Relaxed surfaces of PbSc3Te6 (C2/m)

Miller indices refer to the conventional cell with roughly a = 6.9 Å, b = 12.0 Å, c = 8.1 Å, beta = 106.7°. A slab's termination, or an adsorbate's site, needn't be the most stable one. Unless it was free, the lattice is the bulk crystal's, which may come from another functional.

A (001) slab (4 Pb, 12 Sc and 24 Te atoms), relaxed in PBEsol:
40
Lattice="6.9309 0 0 0.0469 11.9775 0 0 0 30.265" pbc="T T F"
Pb 4.556 4.036 7.905
Te 3.39 1.904 9.541
Te 0.105 4.074 9.483
Te 3.405 6.234 9.489
Te 6.926 8.143 9.577
Te 3.416 10.049 9.628
Te 6.946 11.962 9.552
Sc 5.798 2.001 11.221
Sc 2.399 4.095 11.244
Sc 5.764 6.117 11.211
Sc 2.251 8.108 11.388
Sc 5.737 10.081 11.353
Sc 2.22 11.958 11.399
Te 4.692 4.034 12.926
Te 1.164 2.166 12.986
Te 1.095 6.002 12.988
Te 4.522 0.135 13.053
Te 4.621 8.047 13.055
Te 1.1 9.999 13.173
Pb 3.444 6 15.115
Pb 6.866 0.179 15.15
Te 2.326 8.158 17.092
Te 5.788 6.044 17.212
Te 5.736 10.11 17.21
Te 2.284 0.178 17.277
Te 5.618 2.145 17.339
Te 2.215 4.013 17.279
Sc 1.207 6.198 18.866
Sc 4.62 8.076 18.912
Sc 1.176 10.049 18.877
Sc 0.981 2.084 19.021
Sc 4.513 4.178 19.044
Sc 4.547 0.062 19.054
Te 6.941 8.108 20.637
Te 6.92 4.276 20.724
Te 3.411 6.195 20.713
Te 3.431 10.013 20.688
Te 3.274 2.105 20.782
Te 6.952 11.923 20.776
Pb 5.754 2.143 22.36

A (001) slab (2 Pb, 6 Sc and 12 Te atoms), relaxed in PBEsol with the first 7 atoms held:
20
Lattice="6.9074 0 0 3.4537 6.0091 0 0 0 28.1927" pbc="T T F"
Sc 4.532 0 11.291
Sc 7.985 1.948 11.291
Sc 4.532 4.061 11.291
Te 5.657 2.05 13.019
Te 9.111 3.96 13.019
Te 2.281 0 13.06
Pb 6.798 0 15.132
Pb 2.259 0 7.862
Te 6.736 0 9.478
Te 3.426 2.087 9.52
Te 6.88 3.922 9.52
Te 4.43 0 17.127
Te 7.98 2.058 17.132
Te 4.527 3.951 17.132
Sc 2.155 0 18.906
Sc 5.661 1.971 18.905
Sc 9.115 4.038 18.905
Te 3.337 2.005 20.623
Te 6.791 4.004 20.623
Te 6.792 0 20.658

A (13-1) slab (4 Pb, 12 Sc and 24 Te atoms), relaxed in PBEsol:
40
Lattice="8.9195 0 0 -3.6553 10.7588 0 0 0 28.1669" pbc="T T F"
Te 7.018 5.329 7.245
Te -0.335 9.118 7.218
Te 3.451 2.722 7.859
Pb 0.365 4.331 8.904
Sc -1.667 7.593 9.072
Sc 3.458 0.185 9.185
Sc 5.502 4.137 9.255
Te 5 6.49 10.573
Te 3.188 2.875 10.659
Te -2.279 9.946 10.691
Te 7.463 2.909 10.82
Te 0.375 6.646 10.816
Te 1.953 10.148 10.754
Sc -1.813 5.444 12.343
Sc 5.356 1.692 12.441
Pb 4.269 8.899 12.507
Sc -0.137 8.99 12.458
Te 4.996 4.164 13.847
Te 3.137 0.651 13.93
Te -2.185 7.739 14.035
Te 0.138 4.399 14.132
Te 7.392 0.728 14.237
Te 1.877 7.975 14.32
Sc 7.01 3.148 15.709
Pb 2.604 3.24 15.66
Sc 1.517 10.446 15.726
Sc -0.233 6.694 15.824
Te -0.59 9.23 17.347
Te 4.92 1.991 17.413
Te 6.499 5.493 17.351
Te 0.233 2.193 17.476
Te 3.685 9.264 17.508
Te 1.873 5.649 17.593
Sc 1.371 8.001 18.911
Sc 7.07 1.195 18.982
Sc -0.38 4.545 19.095
Pb -2.412 7.808 19.263
Te 3.422 9.417 20.308
Te 7.208 3.02 20.949
Te -0.145 6.81 20.922
